Relaxed surfaces of KNa3InGa3Sb15Bi (Pm)

Miller indices refer to the conventional cell with roughly a = 10.3 Å, b = 4.2 Å, c = 17.4 Å, beta = 89.3°. A slab's termination, or an adsorbate's site, needn't be the most stable one. Unless it was free, the lattice is the bulk crystal's, which may come from another functional.

A (001) slab (1 Bi, 3 Ga, 1 In, 1 K, 3 Na and 15 Sb atoms), relaxed in r2SCAN+rVV10 with the first 12 atoms held:
24
Lattice="4.2179 0 0 0 10.2827 0 0 0 32.5525" pbc="T T F"
Sb 2.109 9.286 12.659
Bi 0 7.289 13.127
Sb 0 2.181 13.259
Sb 2.109 4.089 13.625
Ga 2.109 9.887 15.265
Sb 0 1.108 15.89
K 0 4.69 16.396
Sb 2.109 7.613 16.671
Na 2.109 1.133 18.51
Sb 0 8.311 18.489
Sb 2.109 4.455 19.203
Ga 0 5.965 19.823
Sb 0 2.452 7.878
Na 2.109 4.964 8.003
Sb 2.109 2.307 9.825
Na 0 10.087 10.209
Sb 0 6.244 10.373
Ga 2.109 4.711 11.033
Sb 0 1.489 21.162
Sb 2.109 3.342 21.792
Sb 2.109 8.232 22.082
Sb 0 6.33 22.481
In 0 0.28 23.686
Sb 2.109 9.197 24.826

A (001) slab (2 Bi, 6 Ga, 2 In, 2 K, 6 Na and 30 Sb atoms), relaxed in r2SCAN+rVV10 with the first 24 atoms held:
48
Lattice="8.4358 0 0 0 10.2827 0 0 0 32.9291" pbc="T T F"
Ga 2.109 9.677 13.04
Ga 6.327 9.677 13.04
Sb 0 0.898 13.665
Sb 4.218 0.898 13.665
K 0 4.48 14.171
K 4.218 4.48 14.171
Sb 2.109 7.402 14.445
Sb 6.327 7.402 14.445
Na 2.109 0.923 16.285
Na 6.327 0.923 16.285
Sb 0 8.101 16.264
Sb 4.218 8.101 16.264
Sb 2.109 4.245 16.977
Sb 6.327 4.245 16.977
Ga 0 5.755 17.598
Ga 4.218 5.755 17.598
Sb 0 1.148 18.968
Sb 4.218 1.148 18.968
Sb 2.109 3.034 19.529
Sb 6.327 3.034 19.529
Sb 2.109 8.189 19.88
Sb 6.327 8.189 19.88
Sb 0 6.262 20.217
Sb 4.218 6.262 20.217
Sb 4.218 6.122 8.008
Sb 0 6.092 8.13
Na 0 9.284 8.157
Ga 2.153 4.955 9.086
Ga 6.283 4.955 9.086
Sb 2.136 9.182 10.419
Sb 6.3 9.182 10.419
Bi 4.218 7.113 10.825
Bi 0 7.146 10.941
Sb 0 1.845 10.986
Sb 4.218 1.819 10.986
Sb 2.121 3.769 11.399
Sb 6.315 3.769 11.399
In 4.218 0.485 21.732
In 0 0.487 21.814
Sb 2.109 9.093 22.581
Sb 6.327 9.093 22.581
Sb 4.218 3.155 22.844
Na 2.081 5.762 22.803
Na 6.355 5.762 22.803
Sb 0 3.086 22.977
Sb 2.153 3.17 24.81
Sb 6.283 3.17 24.81
Na 4.218 0.639 24.928

A (101) slab (2 Bi, 6 Ga, 2 In, 2 K, 6 Na and 30 Sb atoms), relaxed in r2SCAN+rVV10 with the first 22 atoms held:
48
Lattice="4.2179 0 0 0 20.0784 0 0 0 32.2704" pbc="T T F"
Ga 2.109 14.337 12.339
Sb 0 10.758 12.594
Sb 0 6.415 12.986
Sb 0 17.365 13.561
Na 2.109 3.894 14.034
Sb 0 14.551 13.954
Sb 2.109 7.674 14.483
Ga 2.109 0.466 14.594
Na 2.109 12.297 15.29
Sb 2.109 18.006 15.396
Sb 0 1.758 15.595
Sb 2.109 5.861 16.675
Sb 0 10.089 16.831
K 0 15.91 17.306
In 0 7.386 17.737
Bi 0 20.042 17.915
Na 0 3.787 18.285
Sb 2.109 13.364 18.511
Sb 2.109 10.549 18.743
Sb 2.109 1.37 19.407
Sb 2.109 17.139 19.972
Ga 0 13.585 20.128
Sb 0 4.891 7.805
K 0 10.841 8.572
Sb 2.109 0.373 8.866
In 0 2.274 8.906
Bi 0 14.66 8.922
Na 0 18.032 8.881
Sb 2.109 8.221 9.608
Sb 2.109 5.387 9.705
Sb 2.109 16.075 10.356
Sb 2.109 12.015 11.076
Ga 0 8.435 11.24
Sb 2.109 0.737 11.822
Sb 0 2.676 11.782
Sb 2.109 5.132 20.663
Sb 0 7.075 20.658
Ga 2.109 19.519 21.243
Sb 0 15.86 21.479
Sb 0 11.836 22.111
Sb 0 2.493 22.717
Sb 0 19.726 22.886
Ga 2.109 5.529 23.367
Na 2.109 9.773 23.514
Sb 2.109 13.186 23.483
Na 2.109 17.198 23.479
Sb 0 7.2 23.595
Sb 2.109 3.142 24.564

A (100) slab (2 Bi, 6 Ga, 2 In, 2 K, 6 Na and 30 Sb atoms), relaxed in r2SCAN+rVV10 with the first 28 atoms held:
48
Lattice="4.2179 0 0 0 17.3703 0 0 0 35.9376" pbc="T T F"
Ga 0 6.458 12.402
Na 2.109 1.131 12.488
Sb 0 15.867 12.735
Sb 0 3.833 12.878
Bi 0 13.137 13.808
Sb 2.109 9.59 14.088
Sb 2.109 4.147 14.809
Sb 0 7.763 14.765
Sb 2.109 1.468 15.763
Sb 2.109 13.582 15.81
Na 0 16.232 16.084
Ga 2.109 10.968 16.379
In 0 2.233 17.456
Na 2.109 7.705 17.869
Sb 0 10.325 17.876
Sb 0 5.019 18.062
Sb 0 12.943 18.98
Sb 2.109 16.46 19.157
Sb 0 0.869 19.949
Sb 2.109 4.435 19.941
Sb 2.109 12.554 20.884
Sb 2.109 6.972 21.182
K 0 9.776 21.451
Ga 2.109 15.145 21.494
Ga 0 6.333 22.684
Na 2.109 1.006 22.77
Sb 0 15.742 23.017
Sb 0 3.709 23.16
Sb 0 3.515 8.391
Sb 0 13.511 8.616
Sb 2.109 16.739 8.788
Sb 0 1.033 9.851
Sb 2.109 4.186 10.239
Sb 2.109 12.816 10.36
Sb 2.109 6.975 10.805
K 0 9.92 11.032
Ga 2.109 15.417 11.146
Bi 0 13.054 24.216
Sb 2.109 9.573 24.442
Sb 0 7.697 24.999
Sb 2.109 4.043 25.111
Na 0 16.371 26.072
Sb 2.109 13.5 26.215
Sb 2.109 1.492 26.357
Ga 2.109 10.884 26.897
Na 2.109 7.744 27.616
In 0 3.298 27.704
Sb 0 10.14 28.311

A (10-3) slab (3 Bi, 9 Ga, 3 In, 3 K, 9 Na and 45 Sb atoms), relaxed in r2SCAN+rVV10 with the first 30 atoms held:
72
Lattice="4.2179 0 0 0 35.5851 0 0 0 30.4432" pbc="T T F"
Sb 2.109 8.698 12.16
Ga 0 7.078 12.355
Na 0 26.709 12.625
Na 2.109 30.958 12.799
Ga 2.109 14.854 13.229
Sb 0 13.236 13.417
Bi 0 18.165 13.827
Sb 0 1.454 13.93
Ga 2.109 21.477 14.381
Sb 2.109 24.159 14.355
Sb 2.109 35.12 14.36
Sb 0 5.681 14.665
K 0 9.863 14.724
Sb 2.109 28.287 14.724
Sb 2.109 16.65 15.21
Sb 0 31.967 15.336
Sb 0 20.456 15.658
Sb 2.109 7.178 15.911
Na 2.109 2.961 16.161
Sb 0 13.585 16.237
In 0 27.201 16.232
Sb 0 24.36 16.292
Sb 2.109 30.45 16.571
Sb 2.109 11.74 16.85
Sb 2.109 35.309 17.179
Ga 0 33.688 17.374
Na 0 17.734 17.644
Na 2.109 21.983 17.818
Ga 2.109 5.879 18.248
Sb 0 4.261 18.436
Na 2.109 4.4 8.288
Sb 0 22.107 8.363
Bi 0 27.363 8.645
Ga 2.109 23.631 8.703
Sb 0 10.842 8.757
Sb 2.109 33.097 9.205
Sb 2.109 9.02 9.321
Sb 0 14.533 9.383
Ga 2.109 30.443 9.569
Sb 2.109 1.631 9.673
K 0 18.583 9.716
Sb 2.109 25.814 10.094
Sb 0 5.298 10.412
Sb 2.109 15.852 10.743
Sb 0 29.367 10.75
Sb 0 33.262 11.148
In 0 0.555 11.168
Na 2.109 11.983 11.152
Sb 0 22.5 11.23
Sb 2.109 3.725 11.598
Sb 2.109 20.614 11.833
Bi 0 9.286 18.762
Sb 0 28.059 18.946
Ga 2.109 12.529 19.444
Sb 2.109 26.123 19.439
Sb 2.109 15.247 19.494
Sb 2.109 19.308 19.496
Sb 0 32.376 19.691
K 0 0.79 19.983
Sb 2.109 7.732 20.124
Sb 0 22.757 20.467
Na 2.109 30.025 20.606
Sb 0 11.505 20.688
In 0 18.265 21.077
Sb 0 4.455 21.302
Sb 2.109 33.435 21.26
Sb 0 15.406 21.434
Sb 2.109 21.109 21.678
Ga 0 24.898 21.941
Sb 2.109 2.801 22.185
Na 0 8.762 22.178
Sb 2.109 26.439 22.304

A (10-3) slab (3 Bi, 9 Ga, 3 In, 3 K, 9 Na and 45 Sb atoms), relaxed in r2SCAN+rVV10 with the first 30 atoms held:
72
Lattice="4.2179 0 0 0 35.5851 0 0 0 30.4432" pbc="T T F"
Sb 2.109 8.698 12.16
Ga 0 7.078 12.355
Na 0 26.709 12.625
Na 2.109 30.958 12.799
Ga 2.109 14.854 13.229
Sb 0 13.236 13.417
Bi 0 18.165 13.827
Sb 0 1.454 13.93
Ga 2.109 21.477 14.381
Sb 2.109 24.159 14.355
Sb 2.109 35.12 14.36
Sb 0 5.681 14.665
K 0 9.863 14.724
Sb 2.109 28.287 14.724
Sb 2.109 16.65 15.21
Sb 0 31.967 15.336
Sb 0 20.456 15.658
Sb 2.109 7.178 15.911
Na 2.109 2.961 16.161
Sb 0 13.585 16.237
In 0 27.201 16.232
Sb 0 24.36 16.292
Sb 2.109 30.45 16.571
Sb 2.109 11.74 16.85
Sb 2.109 35.309 17.179
Ga 0 33.688 17.374
Na 0 17.734 17.644
Na 2.109 21.983 17.818
Ga 2.109 5.879 18.248
Sb 0 4.261 18.436
Na 2.109 4.407 8.279
Sb 0 22.087 8.36
Bi 0 27.307 8.635
Sb 0 10.819 8.741
Ga 2.109 23.607 8.704
Sb 2.109 33.12 9.194
Sb 2.109 8.998 9.319
Sb 0 14.509 9.4
Ga 2.109 30.48 9.57
Sb 2.109 1.637 9.663
K 0 18.571 9.724
Sb 2.109 25.789 10.101
Sb 0 5.307 10.402
Sb 2.109 15.852 10.744
Sb 0 29.358 10.704
Sb 0 33.272 11.142
In 0 0.571 11.171
Na 2.109 11.971 11.151
Sb 0 22.494 11.224
Sb 2.109 3.734 11.588
Sb 2.109 20.608 11.837
Bi 0 9.27 18.763
Sb 0 28.078 18.94
Ga 2.109 12.494 19.447
Sb 2.109 26.14 19.434
Sb 2.109 15.219 19.513
Sb 2.109 19.312 19.621
Sb 0 32.352 19.67
K 0 0.807 20.04
Sb 2.109 7.724 20.129
Sb 0 22.8 20.438
Na 2.109 30.051 20.635
Sb 0 11.477 20.701
In 0 18.154 21.097
Sb 2.109 33.417 21.239
Sb 0 4.542 21.301
Sb 0 15.321 21.462
Sb 2.109 21.229 21.712
Ga 0 24.936 21.934
Sb 2.109 2.902 22.212
Na 0 8.706 22.189
Sb 2.109 26.466 22.3

A (10-1) slab (2 Bi, 6 Ga, 2 In, 2 K, 6 Na and 30 Sb atoms), relaxed in r2SCAN+rVV10 with the first 22 atoms held:
48
Lattice="4.2179 0 0 0 20.2925 0 0 0 32.0106" pbc="T T F"
Ga 2.109 16.022 12.19
Sb 0 19.473 12.425
Sb 0 3.714 12.901
Bi 0 12.869 13.347
Sb 0 15.766 13.805
Na 2.109 6.128 14.096
Sb 2.109 2.259 14.225
Ga 2.109 9.696 14.465
Na 2.109 18.162 14.927
Sb 2.109 12.237 15.299
Sb 0 8.383 15.429
Sb 0 0.001 16.633
Sb 2.109 3.817 16.581
Na 0 14.383 16.878
Ga 0 2.505 17.552
Sb 0 10.081 17.708
Sb 2.109 16.793 17.922
K 0 6.098 18.233
Sb 2.109 19.586 18.456
Sb 2.109 8.781 19.152
Sb 2.109 13.023 19.642
In 0 16.595 19.769
Sb 0 5.375 7.693
K 0 12.155 8.4
Sb 2.109 9.321 8.748
Sb 0 15.795 8.78
Na 0 19.373 8.753
Ga 0 7.689 8.987
Sb 2.109 1.784 9.092
Sb 2.109 4.604 9.491
Sb 2.109 14.392 10.097
Sb 2.109 18.295 10.864
In 0 1.628 10.964
Sb 0 7.37 11.704
Sb 2.109 9.308 11.704
Sb 0 2.657 20.36
Sb 2.109 4.586 20.474
Ga 2.109 10.677 20.988
Sb 0 14.207 21.225
Sb 0 18.599 21.768
Bi 0 7.432 22.336
Sb 0 10.376 22.617
Sb 2.109 17.223 23.117
Ga 2.109 4.328 23.162
Na 2.109 12.826 23.239
Sb 0 2.682 23.388
Na 2.109 0.199 23.47
Sb 2.109 6.749 24.275

A (10-1) slab (2 Bi, 6 Ga, 2 In, 2 K, 6 Na and 30 Sb atoms), relaxed in r2SCAN+rVV10 with the first 22 atoms held:
48
Lattice="4.2179 0 0 0 20.2925 0 0 0 32.0106" pbc="T T F"
Ga 2.109 16.022 12.19
Sb 0 19.473 12.425
Sb 0 3.714 12.901
Bi 0 12.869 13.347
Sb 0 15.766 13.805
Na 2.109 6.128 14.096
Sb 2.109 2.259 14.225
Ga 2.109 9.696 14.465
Na 2.109 18.162 14.927
Sb 2.109 12.237 15.299
Sb 0 8.383 15.429
Sb 0 0.001 16.633
Sb 2.109 3.817 16.581
Na 0 14.383 16.878
Ga 0 2.505 17.552
Sb 0 10.081 17.708
Sb 2.109 16.793 17.922
K 0 6.098 18.233
Sb 2.109 19.586 18.456
Sb 2.109 8.781 19.152
Sb 2.109 13.023 19.642
In 0 16.595 19.769
Sb 0 5.364 7.697
K 0 12.105 8.44
Sb 2.109 9.298 8.688
Sb 0 15.808 8.806
Na 0 19.419 8.754
Ga 0 7.686 8.975
Sb 2.109 1.782 9.087
Sb 2.109 4.601 9.496
Sb 2.109 14.387 10.092
Sb 2.109 18.294 10.864
In 0 1.634 10.965
Sb 0 7.42 11.697
Sb 2.109 9.363 11.687
Sb 0 2.622 20.359
Sb 2.109 4.555 20.477
Ga 2.109 10.672 20.987
Sb 0 14.208 21.228
Sb 0 18.662 21.718
Bi 0 7.431 22.329
Sb 0 10.372 22.618
Sb 2.109 17.256 23.029
Ga 2.109 4.332 23.171
Na 2.109 12.791 23.241
Sb 0 2.703 23.44
Na 2.109 0.253 23.461
Sb 2.109 6.76 24.27

A (103) slab (3 Bi, 9 Ga, 3 In, 3 K, 9 Na and 45 Sb atoms), relaxed in r2SCAN+rVV10 with the first 30 atoms held:
72
Lattice="4.2179 0 0 0 35.2189 0 0 0 30.6884" pbc="T T F"
Sb 2.109 26.028 12.227
In 0 27.88 12.373
K 0 8.745 12.766
Na 2.109 4.608 12.851
Ga 2.109 20.32 13.155
Sb 0 21.941 13.367
Sb 0 33.588 13.834
Sb 0 17.055 13.871
Ga 2.109 13.824 14.345
Sb 2.109 11.153 14.446
Sb 2.109 0.211 14.491
Na 0 25.051 14.664
Sb 0 29.405 14.771
Sb 2.109 7.157 15.092
Sb 2.109 18.535 15.13
Sb 0 3.481 15.297
Sb 0 14.824 15.631
Sb 2.109 27.852 15.947
Na 2.109 31.942 16.012
Bi 0 21.564 16.275
Ga 0 8.164 16.376
Sb 0 10.864 16.373
Sb 2.109 4.845 16.715
Sb 2.109 23.532 16.853
Sb 2.109 34.973 17.298
In 0 1.606 17.444
K 0 17.69 17.837
Na 2.109 13.553 17.922
Ga 2.109 29.265 18.227
Sb 0 30.887 18.438
Sb 0 13.154 8.254
Na 2.109 31.025 8.282
Ga 2.109 11.62 8.508
Sb 0 7.896 8.601
Sb 0 24.022 8.695
Sb 2.109 2.094 9.292
Sb 0 20.426 9.287
Sb 2.109 25.81 9.374
Ga 2.109 4.737 9.547
Sb 2.109 9.418 9.901
Sb 2.109 33.573 9.963
Na 0 16.663 10.323
Sb 0 29.818 10.296
Sb 0 5.908 10.621
Sb 2.109 19.189 10.732
Na 2.109 22.849 11.018
Sb 0 1.991 11.244
Bi 0 12.613 11.174
Ga 0 34.491 11.291
Sb 2.109 31.267 11.641
Sb 2.109 14.61 11.804
Sb 0 7.209 18.857
Sb 0 25.942 18.936
Sb 2.109 20.076 19.55
Ga 2.109 22.786 19.453
Sb 2.109 9.058 19.565
Na 0 34.053 19.686
Sb 0 2.729 20.069
Sb 2.109 15.996 20.222
Sb 2.109 27.459 20.159
Na 2.109 5.219 20.476
Sb 0 12.514 20.618
Sb 0 23.753 20.748
Ga 0 17.178 21.292
Sb 2.109 1.39 21.404
Bi 0 31.001 21.387
Sb 0 19.838 21.481
Sb 2.109 32.902 22.034
Sb 2.109 13.872 22.082
In 0 10.181 22.153
Sb 2.109 8.394 22.377
K 0 26.609 22.693

A (103) slab (3 Bi, 9 Ga, 3 In, 3 K, 9 Na and 45 Sb atoms), relaxed in r2SCAN+rVV10 with the first 30 atoms held:
72
Lattice="4.2179 0 0 0 35.2189 0 0 0 30.6884" pbc="T T F"
Sb 2.109 26.028 12.227
In 0 27.88 12.373
K 0 8.745 12.766
Na 2.109 4.608 12.851
Ga 2.109 20.32 13.155
Sb 0 21.941 13.367
Sb 0 33.588 13.834
Sb 0 17.055 13.871
Ga 2.109 13.824 14.345
Sb 2.109 11.153 14.446
Sb 2.109 0.211 14.491
Na 0 25.051 14.664
Sb 0 29.405 14.771
Sb 2.109 7.157 15.092
Sb 2.109 18.535 15.13
Sb 0 3.481 15.297
Sb 0 14.824 15.631
Sb 2.109 27.852 15.947
Na 2.109 31.942 16.012
Bi 0 21.564 16.275
Ga 0 8.164 16.376
Sb 0 10.864 16.373
Sb 2.109 4.845 16.715
Sb 2.109 23.532 16.853
Sb 2.109 34.973 17.298
In 0 1.606 17.444
K 0 17.69 17.837
Na 2.109 13.553 17.922
Ga 2.109 29.265 18.227
Sb 0 30.887 18.438
Sb 0 13.184 8.262
Na 2.109 31.018 8.27
Ga 2.109 11.654 8.516
Sb 0 7.949 8.573
Sb 0 24.016 8.677
Sb 2.109 2.062 9.278
Sb 0 20.487 9.289
Sb 2.109 25.804 9.374
Ga 2.109 4.692 9.543
Sb 2.109 9.44 9.899
Sb 2.109 33.563 9.951
Na 0 16.686 10.342
Sb 0 29.804 10.28
Sb 0 5.915 10.556
Sb 2.109 19.219 10.716
Na 2.109 22.874 11.044
Sb 0 1.978 11.237
Bi 0 12.628 11.181
Ga 0 34.469 11.291
Sb 2.109 31.255 11.628
Sb 2.109 14.625 11.811
Sb 0 7.203 18.85
Sb 0 25.944 18.925
Ga 2.109 22.801 19.458
Sb 2.109 9.055 19.553
Sb 2.109 20.087 19.551
Na 0 33.989 19.785
Sb 0 2.759 20.052
Sb 2.109 16.001 20.246
Sb 2.109 27.455 20.153
Na 2.109 5.203 20.475
Sb 0 12.516 20.607
Sb 0 23.769 20.754
Sb 2.109 1.338 21.314
Ga 0 17.204 21.292
Bi 0 30.798 21.398
Sb 0 19.858 21.486
In 0 10.179 22.14
Sb 2.109 13.853 22.085
Sb 2.109 32.668 22.111
Sb 2.109 8.396 22.368
K 0 26.666 22.694

A (010) slab (6 Bi, 18 Ga, 6 In, 6 K, 18 Na and 90 Sb atoms), relaxed in r2SCAN+rVV10 with the first 72 atoms held:
144
Lattice="20.0784 0 0 10.3169 17.7904 0 0 0 28.2137" pbc="T T F"
Sb 19.376 1.687 11.998
Sb 7.231 2.966 11.998
Na 12.94 3.073 11.998
Ga 4.693 3.769 11.998
Sb 17.563 3.879 11.998
Na 21.342 4.328 11.998
Ga 10.9 6.023 11.998
Sb 4.761 6.45 11.998
Sb 13.256 7.286 11.998
Sb 8.947 7.85 11.998
Sb 19.846 8.514 11.998
Sb 17.031 8.747 11.998
Sb 24.534 10.582 11.998
Sb 12.389 11.862 11.998
Na 18.099 11.968 11.998
Ga 9.851 12.664 11.998
Sb 22.722 12.774 11.998
Na 26.501 13.223 11.998
Ga 16.058 14.918 11.998
Sb 9.919 15.345 11.998
Sb 18.415 16.181 11.998
Sb 14.105 16.746 11.998
Sb 25.004 17.409 11.998
Sb 22.189 17.642 11.998
Na 1.371 0.077 14.107
Bi 5.195 0.448 14.107
In 17.851 0.625 14.107
K 9.327 1.057 14.107
Sb 15.148 1.532 14.107
Sb 3.4 2.767 14.107
Sb 10.686 4.409 14.107
Sb 7.872 4.801 14.107
Sb 18.821 5.377 14.107
Sb 14.479 5.769 14.107
Sb 22.905 6.681 14.107
Ga 16.81 7.129 14.107
Na 6.53 8.972 14.107
Bi 10.354 9.343 14.107
In 23.009 9.521 14.107
K 14.485 9.952 14.107
Sb 20.306 10.427 14.107
Sb 8.559 11.662 14.107
Sb 15.844 13.304 14.107
Sb 13.03 13.696 14.107
Sb 23.98 14.272 14.107
Sb 19.638 14.664 14.107
Sb 28.063 15.576 14.107
Ga 21.969 16.025 14.107
Sb 19.376 1.687 16.216
Sb 7.231 2.966 16.216
Na 12.94 3.073 16.216
Ga 4.693 3.769 16.216
Sb 17.563 3.879 16.216
Na 21.342 4.328 16.216
Ga 10.9 6.023 16.216
Sb 4.761 6.45 16.216
Sb 13.256 7.286 16.216
Sb 8.947 7.85 16.216
Sb 19.846 8.514 16.216
Sb 17.031 8.747 16.216
Sb 24.534 10.582 16.216
Sb 12.389 11.862 16.216
Na 18.099 11.968 16.216
Ga 9.851 12.664 16.216
Sb 22.722 12.774 16.216
Na 26.501 13.223 16.216
Ga 16.058 14.918 16.216
Sb 9.919 15.345 16.216
Sb 18.415 16.181 16.216
Sb 14.105 16.746 16.216
Sb 25.004 17.409 16.216
Sb 22.189 17.642 16.216
Sb 12.421 11.518 7.67
Sb 13.33 7.385 7.78
Sb 19.377 1.856 7.884
Sb 17.064 8.869 7.876
Sb 8.679 7.42 7.98
Sb 19.656 8.061 8.22
Na 21.378 4.413 8.277
Ga 11.063 6.313 8.27
Na 18.043 11.954 8.272
Sb 17.343 3.588 8.404
Ga 10.227 12.683 8.435
Sb 10.577 15.253 8.571
Sb 23.576 6.608 9.482
K 9.323 0.844 9.635
Bi 10.268 9.272 9.724
Sb 13.111 13.377 9.661
Sb 15.91 13.644 9.701
Sb 3.558 2.8 9.801
Sb 14.363 5.768 9.842
Sb 20.399 10.311 9.788
Sb 19.497 14.77 9.824
In 17.779 0.528 9.85
Sb 15.165 1.642 9.94
Sb 10.639 4.295 9.894
Sb 18.861 5.515 9.906
Ga 16.7 7.114 9.857
Na 6.327 8.692 9.934
K 14.531 9.978 9.939
Sb 8.398 11.598 9.918
Sb 28.137 15.475 9.873
Na 1.468 0.331 9.974
Sb 24.106 14.252 9.997
Sb 8.071 5.482 10.215
In 22.924 9.156 10.221
Bi 5.437 0.751 10.411
Ga 21.892 15.507 10.435
Ga 16.733 6.611 17.778
Bi 10.596 9.646 17.802
In 17.766 0.261 17.993
Sb 13.229 14.377 17.999
Sb 18.948 5.357 18.217
Na 6.626 9.226 18.24
K 9.373 1.083 18.275
Sb 3.24 2.703 18.295
Sb 22.979 6.579 18.34
Sb 20.323 10.538 18.273
Sb 15.797 13.19 18.32
Sb 24.019 14.41 18.308
Na 11.485 17.587 18.28
Sb 15.241 1.416 18.426
Sb 14.339 5.875 18.39
In 22.937 9.423 18.363
Sb 8.717 11.695 18.413
Sb 19.522 14.664 18.372
Ga 21.858 16.009 18.357
Bi 5.109 0.377 18.489
Sb 10.752 4.749 18.513
Sb 7.953 4.482 18.553
K 14.482 9.739 18.579
Sb 28.734 15.503 18.732
Sb 5.419 6.358 19.643
Ga 5.068 3.788 19.779
Sb 22.501 12.483 19.81
Na 12.885 3.059 19.942
Na 26.536 13.308 19.936
Ga 16.221 15.208 19.944
Sb 24.814 16.956 19.993
Sb 13.838 16.316 20.234
Sb 24.535 10.751 20.33
Sb 22.223 17.765 20.338
Sb 18.488 16.28 20.434
Sb 7.262 2.623 20.544
